Relaxed structures: Ama2 Sr2SnS4(100) on F-43m TiNiSn(110)

2 cells of Sr2SnS4(100) on 3 of TiNiSn(110), with [001] along [1-1-2]; the film is strained by −0.8% and −1.2% in the plane and +1.0% along its normal. The learned potential PET-MAD placed the film on the substrate, for up to three pairs of terminations. DFT then relaxed up to 6 Å on each side of the interface, with the rest of the substrate held and the rest of the film rigid, and the same atoms of each slab alone.

The interface (33 Ni, 32 S, 41 Sn, 16 Sr and 33 Ti atoms), relaxed in r2SCAN+rVV10:
155
Lattice="4.1671 5.8931 0 -8.3341 5.8931 0 0 0 56" pbc="T T F"
Sn 0.001 2.871 6.991
Sn -4.166 8.764 6.991
Sn 0.001 8.764 6.991
Ni -2.083 4.353 7.266
Ni 2.085 4.353 7.266
Ti -4.166 5.792 7.278
Ti 0.001 5.792 7.278
Ni -2.083 10.246 7.266
Ti -4.166 11.685 7.278
Ni 0 1.463 9.214
Ti -2.081 2.945 9.183
Ni -4.167 7.356 9.214
Ni 0 7.356 9.214
Ti -6.248 8.838 9.183
Ti -2.081 8.838 9.183
Sn -6.25 5.905 9.253
Sn -2.083 5.905 9.253
Sn 2.084 5.905 9.253
Ti 0.001 0.003 11.312
Sn -4.167 2.948 11.29
Sn 0 2.948 11.29
Ni -2.083 4.418 11.309
Ni 2.084 4.418 11.309
Ti -4.166 5.896 11.312
Ti 0.001 5.896 11.312
Sn -4.167 8.841 11.29
Ni -2.083 10.311 11.309
Ni 0 1.473 13.375
Ti -2.083 2.947 13.375
Ti 2.084 2.947 13.375
Sn -6.251 5.893 13.375
Sn -2.083 5.893 13.375
Sn 2.083 5.893 13.375
Ni -4.167 7.366 13.375
Ni 0 7.366 13.375
Ti -2.083 8.84 13.375
Ti 0 0 15.458
Sn -4.167 2.947 15.458
Sn 0 2.947 15.458
Ni -6.251 4.42 15.458
Ni -2.084 4.42 15.458
Ni 2.083 4.42 15.458
Ti -4.167 5.893 15.458
Ti 0 5.893 15.458
Sn -4.167 8.84 15.458
Ni 0 1.473 17.542
Ti -2.083 2.947 17.542
Ti 2.084 2.947 17.542
Sn -6.251 5.893 17.542
Sn -2.083 5.893 17.542
Sn 2.083 5.893 17.542
Ni -4.167 7.366 17.542
Ni 0 7.366 17.542
Ti -2.083 8.84 17.542
Ti 0 0 19.625
Sn -4.167 2.947 19.625
Sn 0 2.947 19.625
Ni -6.251 4.42 19.625
Ni -2.084 4.42 19.625
Ni 2.083 4.42 19.625
Ti -4.167 5.893 19.625
Ti 0 5.893 19.625
Sn -4.167 8.84 19.625
Ni 0 1.473 21.709
Ti -2.083 2.947 21.709
Ti 2.084 2.947 21.709
Sn -6.251 5.893 21.709
Sn -2.083 5.893 21.709
Sn 2.083 5.893 21.709
Ni -4.167 7.366 21.709
Ni 0 7.366 21.709
Ti -2.083 8.84 21.709
Sn -4.14 2.932 23.808
Sn 0.017 2.945 23.779
Ni -2.063 4.426 23.814
Ni 2.093 4.419 23.775
Ti -4.141 5.878 23.792
Ti -0.001 5.888 23.801
Sn -4.168 8.832 23.777
Ni -2.072 10.293 23.768
Ti -4.161 11.777 23.779
Sn -6.231 5.904 25.819
Sn 2.103 5.881 25.849
Ti -2.119 8.816 25.832
Ni 0.008 1.466 25.855
Ti -1.991 2.947 25.889
Sn -2.053 5.896 25.944
Ni -4.141 7.342 25.858
Ni 0.045 7.342 25.907
Ti -6.229 8.809 25.86
Sn -4.137 3.194 27.688
Ni 2.147 4.349 27.84
Sn 0.066 2.958 27.945
Ni -6.261 4.484 27.863
Sn -4.088 8.854 27.901
Ti 0.002 0.06 28.022
Ni -1.994 4.552 28.059
Ti 0.115 5.957 28.134
Ti -4.194 5.991 28.176
S -6.374 5.922 29.526
S 2.331 5.578 29.617
S -0.441 7.764 29.695
S -2.854 5.213 30.053
Sr -1.834 2.383 30.416
Sr -5.834 8.527 30.84
Sn -0.321 5.555 31.416
S -3.112 9.026 31.712
Sn -7.74 5.543 31.924
Sr -4.58 3.947 32.167
S 0.118 3.241 32.385
S -5.769 6.351 33.286
S 0.042 7.13 33.384
Sr -3.159 7.537 34.199
Sr -1.176 1.56 34.268
S -2.586 4.362 34.796
S -4.658 10.268 34.842
S 0.465 2.771 36.767
Sn -3.445 3.226 36.765
Sr -6.945 5.582 36.77
Sr -0.695 5.582 36.77
S -4.443 6.947 36.766
S 1.807 6.947 36.766
S -1.619 8.664 36.767
Sn -5.529 9.119 36.765
S -2.609 4.325 38.731
S -4.693 10.218 38.731
Sr -1.024 1.716 39.291
Sr -3.108 7.609 39.291
S -6.372 6.988 39.851
S -0.121 6.988 39.851
Sr -3.738 3.316 41.809
S -0.521 3.478 41.813
Sn -7.131 5.833 41.816
Sn -0.88 5.833 41.816
S -3.291 6.128 41.815
S 2.96 6.128 41.815
Sr -5.822 9.209 41.809
S -2.604 9.371 41.813
S -6.37 6.992 43.776
S -0.12 6.992 43.776
Sr -3.129 7.588 44.343
Sr -1.082 1.701 44.374
S -2.608 4.292 44.826
S -4.742 10.193 44.83
Sr -0.425 5.522 46.437
Sr -7.12 5.662 46.714
S -4.529 6.873 46.826
S -1.434 8.758 46.844
Sn -5.514 9.097 46.844
S 0.509 2.755 46.859
Sn -3.222 3.322 46.967
S 1.913 7.027 47.092
S -2.32 4.75 48.674
S -4.503 10.076 48.782
Sr -2.931 7.602 48.974

The strained slab of Ama2 Sr2SnS4(100) alone (32 S, 8 Sn and 16 Sr atoms), relaxed in r2SCAN+rVV10:
56
Lattice="4.1671 5.8931 0 -8.3341 5.8931 0 0 0 33.6" pbc="T T F"
Sr -0.993 1.845 7.098
S -6.487 7.08 7.304
S 0.285 7.371 7.419
S -3.148 6.229 8.99
Sn -0.765 6.052 9.128
S -0.398 3.655 9.238
Sn -7.063 5.81 9.249
S -2.544 9.374 9.224
S 3.012 5.998 9.262
Sr -5.601 9.043 9.356
Sr -3.79 3.528 9.649
S -6.282 6.907 11.256
S -0.052 6.957 11.261
Sr -0.944 1.678 11.736
Sr -3.016 7.525 11.713
S -2.509 4.33 12.323
S -4.598 10.183 12.314
S 0.554 2.739 14.269
Sn -3.355 3.194 14.267
Sr -6.856 5.551 14.273
Sr -0.605 5.551 14.273
S -4.354 6.915 14.268
S 1.897 6.915 14.268
S -1.529 8.632 14.269
Sn -5.439 9.088 14.267
S -2.52 4.293 16.234
S -4.603 10.186 16.234
Sr -0.934 1.684 16.793
Sr -3.018 7.577 16.793
S -6.282 6.957 17.353
S -0.032 6.957 17.353
Sr -3.649 3.285 19.311
S -0.431 3.446 19.315
Sn -7.041 5.802 19.318
Sn -0.791 5.802 19.318
S -3.201 6.097 19.317
S 3.049 6.097 19.317
Sr -5.732 9.178 19.311
S -2.515 9.34 19.315
S -6.281 6.96 21.279
S -0.03 6.96 21.279
Sr -3.039 7.557 21.845
Sr -0.993 1.669 21.877
S -2.519 4.261 22.328
S -4.652 10.161 22.332
Sr -0.336 5.491 23.939
Sr -7.03 5.631 24.216
S -4.439 6.842 24.329
S -1.345 8.727 24.346
Sn -5.425 9.066 24.346
S 0.599 2.724 24.361
Sn -3.132 3.291 24.469
S 2.002 6.996 24.594
S -2.23 4.719 26.176
S -4.414 10.045 26.284
Sr -2.842 7.57 26.476
